Relaxed structures: Fm-3m Au(111) on Fm-3m ThO2(111)

7 cells of Au(111) on 4 of ThO2(111), with [3-1-2] along [10-1]; the film is strained by +2.8% and +2.8% in the plane and −3.6% along its normal. The learned potential PET-MAD placed the film on the substrate, for up to three pairs of terminations. DFT then relaxed up to 6 Å on each side of the interface, with the rest of the substrate held and the rest of the film rigid, and the same atoms of each slab alone.

The interface (Au35O48Th24), relaxed in r2SCAN+rVV10:
107
Lattice="7.9049 0 0 -3.9524 6.8458 0 0 0 43.2" pbc="T T F"
O 3.948 0.001 7
O 7.9 0.001 7
O 1.972 3.424 7
O 5.924 3.424 7
Th 1.973 1.14 7.735
Th 5.926 1.14 7.735
Th -0.003 4.563 7.735
Th 3.95 4.563 7.735
O -0.001 2.284 8.576
O 3.951 2.284 8.576
O -1.977 5.707 8.576
O 1.975 5.707 8.576
O 1.976 1.141 10.087
O 5.929 1.141 10.087
O 0 4.563 10.087
O 3.953 4.563 10.087
Th -0.002 2.282 10.904
Th 3.95 2.282 10.904
Th -1.978 5.705 10.904
Th 1.974 5.705 10.904
O 0 0 11.721
O 3.952 0 11.721
O -1.976 3.423 11.721
O 1.976 3.423 11.721
O 0 2.282 13.335
O 3.952 2.282 13.335
O -1.976 5.705 13.335
O 1.976 5.705 13.335
Th 0 0 14.141
Th 3.952 0 14.141
Th -1.976 3.423 14.141
Th 1.976 3.423 14.141
O 1.976 1.141 14.948
O 5.929 1.141 14.948
O 0 4.564 14.948
O 3.952 4.564 14.948
O 0 0 16.562
O 3.952 0 16.562
O -1.976 3.423 16.562
O 1.976 3.423 16.562
Th 1.976 1.141 17.369
Th 5.929 1.141 17.369
Th 0 4.564 17.369
Th 3.952 4.564 17.369
O 0 2.282 18.175
O 3.952 2.282 18.175
O -1.976 5.705 18.175
O 1.976 5.705 18.175
O 1.976 1.142 19.797
O 5.929 1.148 19.791
O -0.005 4.561 19.791
O 3.958 4.561 19.792
Th 0.002 2.282 20.601
Th 3.951 2.283 20.6
Th -1.975 5.707 20.599
Th 1.977 5.706 20.596
O -1.974 3.421 21.436
O 1.972 3.434 21.416
O 0.01 6.843 21.411
O 3.945 6.844 21.416
O 0.029 2.264 22.985
O 3.917 2.272 22.974
O -1.977 5.737 22.972
O 1.983 5.707 22.985
Th 3.96 0.001 23.793
Th -1.973 3.427 23.799
Th 1.976 3.434 23.8
Th 3.947 6.839 23.8
O 5.91 1.16 24.495
O -0.003 4.565 24.482
O 3.974 4.561 24.486
O 1.98 1.126 24.6
Au 2.034 0.906 26.909
Au 4.869 1.886 26.989
Au -0.246 2.865 27.028
Au -2.506 4.778 27.003
Au 0.339 5.797 27.025
Au 2.548 3.883 27.056
Au 3.161 6.763 27.068
Au 5.393 0.247 29.32
Au 0.356 1.236 29.291
Au 3.148 2.183 29.27
Au 5.962 3.178 29.314
Au 0.881 4.163 29.338
Au 3.722 5.136 29.338
Au -1.39 6.143 29.27
Au 3.694 0.567 31.579
Au 6.517 1.545 31.579
Au 1.435 2.523 31.579
Au 4.258 3.501 31.579
Au -0.823 4.479 31.579
Au 2 5.457 31.579
Au -3.082 6.435 31.579
Au 2.004 0.891 33.859
Au 4.827 1.869 33.859
Au -0.255 2.848 33.859
Au 2.568 3.825 33.859
Au -2.513 4.803 33.859
Au 0.31 5.781 33.859
Au 3.133 6.759 33.859
Au 5.392 0.241 36.187
Au 0.31 1.219 36.187
Au 3.134 2.197 36.187
Au 5.957 3.175 36.187
Au 0.875 4.152 36.187
Au 3.698 5.13 36.187
Au -1.384 6.109 36.187

The strained slab of Fm-3m Au(111) alone (Au35), relaxed in r2SCAN+rVV10:
35
Lattice="7.9049 0 0 -3.9524 6.8458 0 0 0 22.4" pbc="T T F"
Au 2.013 0.911 6.594
Au 4.837 1.889 6.594
Au -0.245 2.867 6.594
Au 2.578 3.845 6.594
Au -2.504 4.823 6.594
Au 0.319 5.801 6.594
Au 3.143 6.779 6.594
Au 5.4 0.262 8.916
Au 0.318 1.24 8.916
Au 3.141 2.217 8.916
Au 5.964 3.195 8.916
Au 0.883 4.173 8.916
Au 3.706 5.151 8.916
Au -1.376 6.129 8.916
Au 3.705 0.59 11.198
Au 6.528 1.568 11.198
Au 1.447 2.546 11.198
Au 4.27 3.524 11.198
Au -0.812 4.502 11.198
Au 2.011 5.48 11.198
Au -3.07 6.458 11.198
Au 2.015 0.915 13.478
Au 4.838 1.893 13.478
Au -0.243 2.871 13.478
Au 2.58 3.849 13.478
Au -2.502 4.827 13.478
Au 0.321 5.805 13.478
Au 3.145 6.783 13.478
Au 5.404 0.264 15.806
Au 0.322 1.242 15.806
Au 3.145 2.22 15.806
Au 5.968 3.198 15.806
Au 0.887 4.176 15.806
Au 3.71 5.154 15.806
Au -1.372 6.132 15.806
